Relaxed structures from a DFT study of Rh(cyclo[CH2CHCHCHCHCH])(MeCp) adsorbed on Rh(111)

They can include metastable forms and reference structures, such as a clean host or a free molecule. Learned potentials proposed many of the starting structures, and made any amorphous part.

A slab (C12H14Rh101), relaxed in rev-vdW-DF2 with the first 50 atoms held:
127
Lattice="13.4753 0 0 -6.7377 11.67 0 0 0 25" pbc="T T F"
Rh 0 1.556 6
Rh 2.695 1.556 6
Rh 5.39 1.556 6
Rh 8.085 1.556 6
Rh 10.78 1.556 6
Rh -1.347 3.89 6
Rh 1.348 3.89 6
Rh 4.043 3.89 6
Rh 6.738 3.89 6
Rh 9.433 3.89 6
Rh -2.695 6.224 6
Rh 0 6.224 6
Rh 2.695 6.224 6
Rh 5.39 6.224 6
Rh 8.085 6.224 6
Rh -4.043 8.558 6
Rh -1.347 8.558 6
Rh 1.348 8.558 6
Rh 4.043 8.558 6
Rh 6.738 8.558 6
Rh -5.39 10.892 6
Rh -2.695 10.892 6
Rh 0 10.892 6
Rh 2.695 10.892 6
Rh 5.39 10.892 6
Rh 1.348 0.778 8.2
Rh 4.043 0.778 8.2
Rh 6.738 0.778 8.2
Rh 9.433 0.778 8.2
Rh 12.128 0.778 8.2
Rh 0 3.112 8.2
Rh 2.695 3.112 8.2
Rh 5.39 3.112 8.2
Rh 8.085 3.112 8.2
Rh 10.78 3.112 8.2
Rh -1.347 5.446 8.2
Rh 1.348 5.446 8.2
Rh 4.043 5.446 8.2
Rh 6.738 5.446 8.2
Rh 9.433 5.446 8.2
Rh -2.695 7.78 8.2
Rh 0 7.78 8.2
Rh 2.695 7.78 8.2
Rh 5.39 7.78 8.2
Rh 8.085 7.78 8.2
Rh -4.043 10.114 8.2
Rh -1.347 10.114 8.2
Rh 1.348 10.114 8.2
Rh 4.043 10.114 8.2
Rh 6.738 10.114 8.2
Rh 9.431 7.001 10.35
Rh 5.39 9.34 10.348
Rh 5.389 0.001 10.355
Rh 8.09 0.026 10.391
Rh 10.785 0.015 10.386
Rh 1.337 2.328 10.36
Rh 4.037 2.329 10.362
Rh 6.748 2.33 10.368
Rh 9.434 2.334 10.393
Rh 12.116 2.326 10.381
Rh -0.013 4.66 10.358
Rh 2.693 4.666 10.354
Rh 5.401 4.66 10.364
Rh 8.091 4.662 10.363
Rh 10.765 4.657 10.383
Rh -1.349 6.999 10.353
Rh 1.347 7.003 10.355
Rh 4.043 7.003 10.353
Rh 6.74 7.007 10.357
Rh -2.696 9.339 10.351
Rh 0.004 9.343 10.355
Rh -5.391 9.35 10.376
Rh 2.696 9.352 10.359
Rh -6.72 11.664 10.378
Rh -4.058 11.666 10.38
Rh 5.372 1.545 12.519
Rh 0.016 1.572 12.54
Rh 2.694 1.579 12.522
Rh -1.32 3.919 12.527
Rh 1.352 3.903 12.525
Rh 4.039 3.898 12.528
Rh 6.705 3.907 12.512
Rh 0.006 6.234 12.526
Rh 2.695 6.223 12.527
Rh 5.384 6.225 12.526
Rh -2.687 6.253 12.525
Rh 8.085 6.255 12.513
Rh 1.346 8.55 12.525
Rh 4.037 8.544 12.524
Rh 6.718 8.548 12.517
Rh -4.027 8.551 12.507
Rh -1.34 8.557 12.527
Rh 5.397 10.845 12.515
Rh -2.683 10.884 12.518
Rh -0.018 10.878 12.528
Rh 2.69 10.856 12.529
Rh 8.071 1.535 12.716
Rh 10.804 1.544 12.737
Rh 9.44 3.931 12.664
Rh -5.372 10.88 12.832
Rh 12.289 0.577 14.671
C 10.125 2.004 14.7
C 7.804 2.494 14.694
C 9.947 3.479 14.693
C 8.54 3.771 14.669
C 8.752 1.41 14.764
H 2.035 1.785 14.802
H 8.135 9.197 14.922
C -5.658 10.247 14.907
H -3.617 10.939 14.898
C -4.666 11.262 14.853
H 8.097 4.706 15.015
H 6.78 2.423 15.068
H 10.708 4.155 15.086
H 2.436 10.988 15.148
H 0.731 11.45 15.391
C 8.507 0.125 15.503
C 1.8 0.939 15.487
H 10.818 1.637 15.52
C 6.517 10.523 15.545
H 5.846 9.667 15.66
C 0.41 1.097 16.046
H 2.521 1.063 16.326
C 6.397 11.626 16.457
H 8.712 0.274 16.581
H 0.226 2.049 16.558
H 5.696 11.627 17.295

A slab (C12H14Rh101), relaxed in rev-vdW-DF2 with the first 50 atoms held:
127
Lattice="13.4753 0 0 -6.7377 11.67 0 0 0 25" pbc="T T F"
Rh 0 1.556 6
Rh 2.695 1.556 6
Rh 5.39 1.556 6
Rh 8.085 1.556 6
Rh 10.78 1.556 6
Rh -1.347 3.89 6
Rh 1.348 3.89 6
Rh 4.043 3.89 6
Rh 6.738 3.89 6
Rh 9.433 3.89 6
Rh -2.695 6.224 6
Rh 0 6.224 6
Rh 2.695 6.224 6
Rh 5.39 6.224 6
Rh 8.085 6.224 6
Rh -4.043 8.558 6
Rh -1.347 8.558 6
Rh 1.348 8.558 6
Rh 4.043 8.558 6
Rh 6.738 8.558 6
Rh -5.39 10.892 6
Rh -2.695 10.892 6
Rh 0 10.892 6
Rh 2.695 10.892 6
Rh 5.39 10.892 6
Rh 1.348 0.778 8.2
Rh 4.043 0.778 8.2
Rh 6.738 0.778 8.2
Rh 9.433 0.778 8.2
Rh 12.128 0.778 8.2
Rh 0 3.112 8.2
Rh 2.695 3.112 8.2
Rh 5.39 3.112 8.2
Rh 8.085 3.112 8.2
Rh 10.78 3.112 8.2
Rh -1.347 5.446 8.2
Rh 1.348 5.446 8.2
Rh 4.043 5.446 8.2
Rh 6.738 5.446 8.2
Rh 9.433 5.446 8.2
Rh -2.695 7.78 8.2
Rh 0 7.78 8.2
Rh 2.695 7.78 8.2
Rh 5.39 7.78 8.2
Rh 8.085 7.78 8.2
Rh -4.043 10.114 8.2
Rh -1.347 10.114 8.2
Rh 1.348 10.114 8.2
Rh 4.043 10.114 8.2
Rh 6.738 10.114 8.2
Rh 10.777 -0.001 10.35
Rh 4.042 2.327 10.35
Rh 8.078 0.019 10.374
Rh 1.353 2.328 10.362
Rh 6.748 2.31 10.4
Rh 9.417 2.327 10.377
Rh 12.124 2.335 10.355
Rh -0.003 4.672 10.354
Rh 2.694 4.668 10.354
Rh 5.395 4.661 10.361
Rh 8.084 4.668 10.355
Rh 10.773 4.678 10.374
Rh -4.038 7.013 10.364
Rh -1.35 7.017 10.378
Rh 1.344 7.004 10.352
Rh 4.042 7.004 10.356
Rh 6.743 7.004 10.354
Rh -5.378 9.338 10.364
Rh -2.684 9.343 10.387
Rh -0.03 9.327 10.39
Rh 2.684 9.341 10.359
Rh 5.393 9.338 10.357
Rh -6.729 11.668 10.361
Rh -4.022 11.658 10.382
Rh -1.35 11.658 10.378
Rh -0.005 1.562 12.528
Rh 2.687 1.574 12.533
Rh 5.345 1.611 12.519
Rh 10.804 1.55 12.509
Rh -1.334 3.883 12.529
Rh 1.345 3.893 12.53
Rh 4.03 3.898 12.522
Rh 6.722 3.907 12.532
Rh 9.443 3.903 12.525
Rh -2.694 6.189 12.528
Rh 0.021 6.207 12.52
Rh 2.704 6.219 12.525
Rh 5.387 6.235 12.524
Rh 8.071 6.228 12.523
Rh 1.366 8.536 12.524
Rh 4.049 8.557 12.527
Rh 6.727 8.556 12.522
Rh 0.072 10.831 12.498
Rh -5.409 10.91 12.517
Rh 2.714 10.884 12.517
Rh 5.392 10.892 12.526
Rh -4.053 8.583 12.566
Rh -1.321 8.539 12.765
Rh -2.716 10.921 12.776
Rh 8.096 1.57 12.861
Rh 5.949 0.17 14.593
C -2.392 7.994 14.635
C -3.613 8.815 14.584
C 8.266 2.482 14.825
H 9.081 3.224 14.815
H 6.388 3.605 14.752
C -3.165 10.222 14.784
H 9.717 0.862 14.899
H -2.418 6.918 14.858
C -1.246 8.815 14.947
C 8.652 1.119 14.966
H -4.529 8.463 15.079
H 0.902 8.786 15.249
H -3.878 10.921 15.234
C -1.779 10.172 15.338
H 0.121 7.196 15.378
C 6.981 2.968 15.456
C -0.007 8.266 15.597
C 7.815 0.18 15.714
H 1.514 10.876 15.95
C 6.116 1.865 16.013
H 7.242 3.665 16.283
H -1.729 10.315 16.436
C 6.713 0.666 16.487
H 5.17 2.188 16.457
H -0.068 8.394 16.695
H 6.3 0.085 17.314

A slab (C12H14Rh101), relaxed in rev-vdW-DF2 with the first 50 atoms held:
127
Lattice="13.4753 0 0 -6.7377 11.67 0 0 0 25" pbc="T T F"
Rh 0 1.556 6
Rh 2.695 1.556 6
Rh 5.39 1.556 6
Rh 8.085 1.556 6
Rh 10.78 1.556 6
Rh -1.347 3.89 6
Rh 1.348 3.89 6
Rh 4.043 3.89 6
Rh 6.738 3.89 6
Rh 9.433 3.89 6
Rh -2.695 6.224 6
Rh 0 6.224 6
Rh 2.695 6.224 6
Rh 5.39 6.224 6
Rh 8.085 6.224 6
Rh -4.043 8.558 6
Rh -1.347 8.558 6
Rh 1.348 8.558 6
Rh 4.043 8.558 6
Rh 6.738 8.558 6
Rh -5.39 10.892 6
Rh -2.695 10.892 6
Rh 0 10.892 6
Rh 2.695 10.892 6
Rh 5.39 10.892 6
Rh 1.348 0.778 8.2
Rh 4.043 0.778 8.2
Rh 6.738 0.778 8.2
Rh 9.433 0.778 8.2
Rh 12.128 0.778 8.2
Rh 0 3.112 8.2
Rh 2.695 3.112 8.2
Rh 5.39 3.112 8.2
Rh 8.085 3.112 8.2
Rh 10.78 3.112 8.2
Rh -1.347 5.446 8.2
Rh 1.348 5.446 8.2
Rh 4.043 5.446 8.2
Rh 6.738 5.446 8.2
Rh 9.433 5.446 8.2
Rh -2.695 7.78 8.2
Rh 0 7.78 8.2
Rh 2.695 7.78 8.2
Rh 5.39 7.78 8.2
Rh 8.085 7.78 8.2
Rh -4.043 10.114 8.2
Rh -1.347 10.114 8.2
Rh 1.348 10.114 8.2
Rh 4.043 10.114 8.2
Rh 6.738 10.114 8.2
Rh 5.389 4.665 10.349
Rh 10.776 -0.001 10.358
Rh 1.353 2.331 10.362
Rh 4.064 2.315 10.395
Rh 6.733 2.33 10.358
Rh 9.419 2.327 10.375
Rh 12.123 2.337 10.359
Rh -2.698 4.683 10.374
Rh -0.001 4.666 10.355
Rh 2.696 4.662 10.36
Rh 8.087 4.673 10.355
Rh -4.033 7.014 10.38
Rh -1.36 6.995 10.361
Rh 1.341 7.005 10.358
Rh 4.041 7.004 10.354
Rh 6.741 7.006 10.352
Rh -5.37 9.327 10.382
Rh -2.697 9.333 10.373
Rh -0.008 9.348 10.381
Rh 2.691 9.337 10.354
Rh 5.397 9.338 10.36
Rh -6.73 11.667 10.364
Rh -4.045 11.661 10.352
Rh -1.342 11.662 10.405
Rh 1.33 11.664 10.375
Rh -0.007 1.562 12.535
Rh 2.681 1.556 12.532
Rh 8.107 1.586 12.538
Rh 10.789 1.554 12.53
Rh -1.339 3.883 12.527
Rh 1.351 3.889 12.53
Rh 4.036 3.911 12.524
Rh 6.731 3.922 12.507
Rh 9.437 3.887 12.521
Rh 0.013 6.207 12.526
Rh 2.699 6.222 12.529
Rh 5.38 6.23 12.522
Rh 8.06 6.208 12.508
Rh -1.282 8.496 12.505
Rh 1.371 8.554 12.528
Rh 4.047 8.556 12.526
Rh 6.728 8.568 12.521
Rh -5.409 10.904 12.535
Rh 2.72 10.879 12.518
Rh 5.388 10.896 12.529
Rh -2.734 10.954 12.527
Rh -2.688 6.229 12.649
Rh 5.378 1.573 12.686
Rh -0.006 10.851 12.702
Rh -4.059 8.539 12.753
C 6.742 1.058 14.559
H 7.648 1.713 14.576
Rh -2.346 9.642 14.583
C -3.172 6.61 14.709
C -4.256 7.644 14.717
C 5.48 1.685 14.82
H 8.17 7.299 14.757
C 0.231 11.313 14.8
H 10.01 5.557 14.878
H 5.518 2.766 15.003
H -0.152 6.528 15.048
H 1.278 11.031 14.965
H 3.438 1.039 15.18
C -2.138 7.097 15.622
C -0.73 10.608 15.649
C 4.437 0.964 15.655
C -3.856 8.668 15.702
C -0.859 6.395 15.896
H -1.018 5.308 15.98
C -1.97 11.203 16.013
H -4.573 9.346 16.169
C -2.607 8.244 16.292
H -0.307 9.803 16.259
H 4.335 1.527 16.607
H -0.367 6.767 16.806
H -2.438 10.866 16.944
H -2.148 8.656 17.192

A slab (C12H14Rh101), relaxed in rev-vdW-DF2 with the first 50 atoms held:
127
Lattice="13.4753 0 0 -6.7377 11.67 0 0 0 25" pbc="T T F"
Rh 0 1.556 6
Rh 2.695 1.556 6
Rh 5.39 1.556 6
Rh 8.085 1.556 6
Rh 10.78 1.556 6
Rh -1.347 3.89 6
Rh 1.348 3.89 6
Rh 4.043 3.89 6
Rh 6.738 3.89 6
Rh 9.433 3.89 6
Rh -2.695 6.224 6
Rh 0 6.224 6
Rh 2.695 6.224 6
Rh 5.39 6.224 6
Rh 8.085 6.224 6
Rh -4.043 8.558 6
Rh -1.347 8.558 6
Rh 1.348 8.558 6
Rh 4.043 8.558 6
Rh 6.738 8.558 6
Rh -5.39 10.892 6
Rh -2.695 10.892 6
Rh 0 10.892 6
Rh 2.695 10.892 6
Rh 5.39 10.892 6
Rh 1.348 0.778 8.2
Rh 4.043 0.778 8.2
Rh 6.738 0.778 8.2
Rh 9.433 0.778 8.2
Rh 12.128 0.778 8.2
Rh 0 3.112 8.2
Rh 2.695 3.112 8.2
Rh 5.39 3.112 8.2
Rh 8.085 3.112 8.2
Rh 10.78 3.112 8.2
Rh -1.347 5.446 8.2
Rh 1.348 5.446 8.2
Rh 4.043 5.446 8.2
Rh 6.738 5.446 8.2
Rh 9.433 5.446 8.2
Rh -2.695 7.78 8.2
Rh 0 7.78 8.2
Rh 2.695 7.78 8.2
Rh 5.39 7.78 8.2
Rh 8.085 7.78 8.2
Rh -4.043 10.114 8.2
Rh -1.347 10.114 8.2
Rh 1.348 10.114 8.2
Rh 4.043 10.114 8.2
Rh 6.738 10.114 8.2
Rh 4.047 2.338 10.35
Rh 2.696 0.002 10.356
Rh 5.402 0.003 10.39
Rh 13.468 -0.001 10.358
Rh 1.344 2.335 10.356
Rh 6.739 2.346 10.389
Rh 9.433 2.335 10.362
Rh 12.124 2.331 10.355
Rh 8.081 4.65 10.387
Rh -0.006 4.673 10.356
Rh 2.695 4.671 10.359
Rh 5.406 4.652 10.373
Rh 10.766 4.66 10.367
Rh -1.352 7.007 10.358
Rh 1.342 7.014 10.363
Rh 4.041 7 10.356
Rh 6.739 6.991 10.363
Rh 9.421 6.989 10.368
Rh -2.696 9.337 10.357
Rh 2.69 9.344 10.364
Rh 5.387 9.335 10.352
Rh 8.084 9.332 10.353
Rh 0.005 9.354 10.381
Rh 1.345 11.659 10.385
Rh 4.03 11.664 10.375
Rh 5.301 1.546 12.541
Rh 8.175 1.541 12.466
Rh 0.005 1.554 12.529
Rh 2.676 1.554 12.526
Rh 10.804 1.552 12.524
Rh -1.34 3.887 12.527
Rh 1.335 3.89 12.528
Rh 4.012 3.877 12.521
Rh -2.678 6.228 12.515
Rh -0.004 6.217 12.522
Rh 2.679 6.221 12.516
Rh 5.358 6.228 12.508
Rh -1.375 8.548 12.525
Rh 4.061 8.544 12.508
Rh -4.053 8.554 12.528
Rh 6.734 8.569 12.522
Rh -5.398 10.89 12.527
Rh -2.731 10.88 12.527
Rh 5.401 10.89 12.523
Rh 9.453 3.855 12.633
Rh 8.082 6.24 12.578
Rh 1.35 8.572 12.574
Rh 2.717 10.868 12.685
Rh 6.678 3.876 12.838
Rh -0.047 10.924 12.776
C 7.846 4.993 14.461
Rh 6.998 1.492 14.587
H 8.012 6.112 14.559
C 1.387 9.285 14.581
C 8.964 4.063 14.715
C 0.073 9.921 14.71
C 2.56 10.174 14.703
H 5.308 6.166 14.841
H -0.779 9.232 14.823
H 3.491 9.602 14.853
C 6.617 4.435 15.005
H 9.928 4.47 15.049
H 1.473 8.254 14.973
H 4.503 4.683 15.421
H 9.921 0.422 15.517
C 8.394 2.978 15.548
C 5.443 5.253 15.458
C -0.06 11.155 15.467
C 2.466 11.287 15.749
C 7.009 3.243 15.772
H -1.053 11.347 15.891
C 7.817 0.161 16.003
H 9.037 2.405 16.214
H 5.604 5.589 16.5
H 6.434 2.923 16.648
H 2.821 10.848 16.707
H 7.691 0.646 16.98

A slab (C12H14Rh101), relaxed in rev-vdW-DF2 with the first 50 atoms held:
127
Lattice="13.4753 0 0 -6.7377 11.67 0 0 0 25" pbc="T T F"
Rh 0 1.556 6
Rh 2.695 1.556 6
Rh 5.39 1.556 6
Rh 8.085 1.556 6
Rh 10.78 1.556 6
Rh -1.347 3.89 6
Rh 1.348 3.89 6
Rh 4.043 3.89 6
Rh 6.738 3.89 6
Rh 9.433 3.89 6
Rh -2.695 6.224 6
Rh 0 6.224 6
Rh 2.695 6.224 6
Rh 5.39 6.224 6
Rh 8.085 6.224 6
Rh -4.043 8.558 6
Rh -1.347 8.558 6
Rh 1.348 8.558 6
Rh 4.043 8.558 6
Rh 6.738 8.558 6
Rh -5.39 10.892 6
Rh -2.695 10.892 6
Rh 0 10.892 6
Rh 2.695 10.892 6
Rh 5.39 10.892 6
Rh 1.348 0.778 8.2
Rh 4.043 0.778 8.2
Rh 6.738 0.778 8.2
Rh 9.433 0.778 8.2
Rh 12.128 0.778 8.2
Rh 0 3.112 8.2
Rh 2.695 3.112 8.2
Rh 5.39 3.112 8.2
Rh 8.085 3.112 8.2
Rh 10.78 3.112 8.2
Rh -1.347 5.446 8.2
Rh 1.348 5.446 8.2
Rh 4.043 5.446 8.2
Rh 6.738 5.446 8.2
Rh 9.433 5.446 8.2
Rh -2.695 7.78 8.2
Rh 0 7.78 8.2
Rh 2.695 7.78 8.2
Rh 5.39 7.78 8.2
Rh 8.085 7.78 8.2
Rh -4.043 10.114 8.2
Rh -1.347 10.114 8.2
Rh 1.348 10.114 8.2
Rh 4.043 10.114 8.2
Rh 6.738 10.114 8.2
Rh 5.391 0.001 10.353
Rh 10.784 0.009 10.362
Rh -1.355 2.349 10.366
Rh 1.342 2.338 10.352
Rh 4.042 2.341 10.354
Rh 6.736 2.34 10.354
Rh 9.429 2.351 10.374
Rh -0.013 4.672 10.366
Rh 2.695 4.678 10.354
Rh 5.396 4.68 10.376
Rh 8.102 4.66 10.374
Rh 10.77 4.676 10.39
Rh -1.376 6.989 10.384
Rh 1.341 7.003 10.354
Rh 4.055 7.006 10.376
Rh 6.727 7.003 10.392
Rh 9.43 6.994 10.362
Rh -2.701 9.326 10.361
Rh 0.001 9.332 10.356
Rh 2.721 9.324 10.386
Rh 5.404 9.32 10.389
Rh 8.082 9.324 10.387
Rh -4.045 11.668 10.355
Rh 1.354 11.669 10.354
Rh 6.735 11.668 10.355
Rh 8.059 1.538 12.526
Rh 10.771 1.53 12.518
Rh 0.01 1.565 12.519
Rh 2.697 1.564 12.525
Rh 5.381 1.551 12.526
Rh 1.354 3.883 12.519
Rh 4.028 3.875 12.523
Rh 6.719 3.87 12.518
Rh 2.661 6.21 12.508
Rh 8.011 6.164 12.471
Rh 0.013 6.251 12.516
Rh -3.998 8.642 12.53
Rh -1.339 8.591 12.527
Rh 1.341 8.573 12.52
Rh -5.386 10.928 12.528
Rh -2.685 10.91 12.524
Rh 0.002 10.9 12.527
Rh 2.681 10.901 12.52
Rh 5.398 10.928 12.511
Rh -1.336 3.916 12.583
Rh 9.407 3.876 12.72
Rh 5.357 6.201 12.666
Rh 4.052 8.555 12.699
Rh 6.783 8.582 12.749
Rh -2.671 6.256 12.771
Rh 8.647 7.345 14.498
C -1.824 4.193 14.613
C 10.389 3.435 14.656
C 4.928 6.452 14.74
C 4.079 7.659 14.707
C 4.72 8.931 14.733
C 9.293 4.345 14.838
C -2.178 5.627 14.802
C 6.194 8.992 14.797
H 10.35 2.375 14.925
H 4.36 5.542 14.981
H 3.032 7.582 15.021
H 6.587 9.991 15.023
H -0.938 3.799 15.129
C 9.848 5.707 15.067
H -0.2 6.463 15.088
H 4.167 9.812 15.075
H 8.323 4.045 15.237
C -1.213 6.529 15.524
H -1.528 7.582 15.485
C 6.913 7.897 15.469
H 6.768 5.717 15.619
C 6.122 6.61 15.677
H 9.567 6.218 16.039
H 7.448 8.246 16.379
H -1.137 6.223 16.586
H 5.731 6.621 16.719
